Relaxed structures from a DFT study of Cu on Zn's site in ZnO (P63mc)

They can include metastable forms, forms that only their symmetry keeps from distorting, and reference structures, such as a clean host or a free molecule. Many lattices were held, and may come from another functional. Learned potentials proposed many of the starting structures, and made any amorphous part.

A supercell with the defect (1 Cu, 70 O and 69 Zn atoms, net moment 1 μB), relaxed in HSE06:
140
Lattice="0 11.2078 -5.2115 8.0885 -8.4059 -5.2115 -8.0885 -8.4059 -5.2115" pbc="T T T"
O 0.002 -9.341 -13.658
O -0.003 -3.734 -13.656
Zn 0 -7.472 -13.052
Zn -1.62 -4.668 -13.032
Zn 1.621 -4.657 -13.046
Zn -3.235 -1.867 -13.029
Zn 0 -1.864 -13.032
Zn 3.238 -1.863 -13.032
O -0.004 -13.068 -11.051
O -1.619 -10.269 -11.053
O 1.619 -10.273 -11.053
O -3.234 -7.472 -11.051
O 0.008 -7.468 -11.073
O 3.232 -7.469 -11.069
O -1.614 -4.672 -11.053
O 1.62 -4.675 -11.069
O -3.23 -1.875 -11.051
O 0.003 -1.868 -11.053
O 3.236 -1.868 -11.053
O -1.61 0.934 -11.053
O 1.619 0.935 -11.056
O 4.847 0.934 -11.053
O -4.834 0.918 -11.034
Zn -0.008 -14.939 -10.426
Zn -1.621 -12.137 -10.426
Zn 1.618 -12.142 -10.427
Zn 0.001 -9.336 -10.433
Zn -1.612 -6.541 -10.432
Zn 1.62 -6.537 -10.426
Zn -3.233 -3.741 -10.425
Zn 0.004 -3.737 -10.431
Zn 3.235 -3.736 -10.43
Zn -4.851 -0.945 -10.425
Zn -1.616 -0.934 -10.427
Zn 1.619 -0.932 -10.427
Zn 4.854 -0.933 -10.427
Cu -6.461 1.869 -10.391
Zn -3.229 1.87 -10.427
Zn 0.004 1.869 -10.425
Zn 3.234 1.869 -10.425
Zn 6.468 1.87 -10.43
O 0.001 -9.336 -8.453
O 3.236 -9.336 -8.453
O -1.614 -6.539 -8.452
O 1.618 -6.536 -8.45
O 4.851 -6.537 -8.451
O 0.003 -3.736 -8.451
O 3.234 -3.735 -8.45
O -6.46 1.873 -8.501
O -1.618 -12.14 -8.446
O 1.619 -12.14 -8.447
O -3.237 -9.341 -8.442
O -4.854 -6.54 -8.442
O -6.47 -3.739 -8.445
O -3.233 -3.738 -8.446
O 6.471 -3.736 -8.445
O -4.851 -0.939 -8.444
O -1.615 -0.934 -8.447
O 1.619 -0.933 -8.448
O 4.853 -0.933 -8.447
O -3.228 1.871 -8.446
O 0.005 1.868 -8.445
O 3.236 1.868 -8.445
O 6.471 1.87 -8.448
O -4.846 4.674 -8.446
O -1.614 4.672 -8.447
O 1.619 4.67 -8.445
O 4.852 4.672 -8.446
Zn -4.852 -10.275 -7.803
Zn -1.615 -10.271 -7.82
Zn 1.618 -10.271 -7.824
Zn 4.853 -10.271 -7.821
Zn -3.232 -7.471 -7.821
Zn 0.002 -7.472 -7.82
Zn 3.236 -7.471 -7.82
Zn -4.851 -4.671 -7.818
Zn -1.614 -4.671 -7.823
Zn 1.619 -4.669 -7.819
Zn 4.852 -4.669 -7.822
Zn -6.47 -1.872 -7.82
Zn -3.231 -1.871 -7.821
Zn 0.003 -1.868 -7.82
Zn 3.236 -1.868 -7.819
Zn 6.471 -1.868 -7.821
Zn -4.84 0.93 -7.835
Zn -1.612 0.933 -7.819
Zn 1.62 0.933 -7.816
Zn 4.854 0.934 -7.82
Zn -3.23 3.739 -7.82
Zn 0.002 3.736 -7.818
Zn 3.236 3.736 -7.818
Zn -1.616 6.539 -7.818
Zn 1.618 6.538 -7.819
O -3.232 -7.47 -5.841
O 0.002 -7.471 -5.841
O 3.234 -7.471 -5.841
O 6.465 -7.468 -5.842
O -6.475 -7.448 -5.826
O -4.849 -4.664 -5.84
O -1.615 -4.669 -5.843
O 1.619 -4.669 -5.84
O 4.851 -4.667 -5.842
O -3.233 -1.865 -5.841
O 0.004 -1.867 -5.84
O 3.234 -1.867 -5.839
O -1.617 0.934 -5.84
O 1.619 0.931 -5.836
O -3.236 3.735 -5.841
O 0 3.732 -5.839
O 3.237 3.732 -5.839
O -1.62 6.533 -5.84
O 1.618 6.532 -5.84
O -0.018 9.33 -5.835
Zn -4.85 -6.536 -5.216
Zn -1.615 -6.536 -5.214
Zn 1.618 -6.536 -5.213
Zn 4.85 -6.535 -5.214
Zn -3.232 -3.733 -5.215
Zn 0.001 -3.734 -5.212
Zn 3.235 -3.733 -5.21
Zn -4.852 -0.931 -5.221
Zn -1.615 -0.934 -5.213
Zn 1.619 -0.935 -5.202
Zn 4.851 -0.934 -5.21
Zn -3.237 1.866 -5.219
Zn 0.002 1.866 -5.21
Zn 3.236 1.865 -5.21
Zn -1.618 4.667 -5.213
Zn 1.618 4.665 -5.213
Zn 0.001 7.469 -5.217
O -3.232 -3.733 -3.235
O 0.001 -3.734 -3.234
O 3.236 -3.734 -3.231
O -1.617 -0.933 -3.235
O 1.619 -0.934 -3.22
O 0.001 1.867 -3.231
Zn -0.003 -1.869 -2.598
Zn -1.619 0.935 -2.61
Zn 1.617 0.936 -2.592
Zn 0 3.735 -2.606
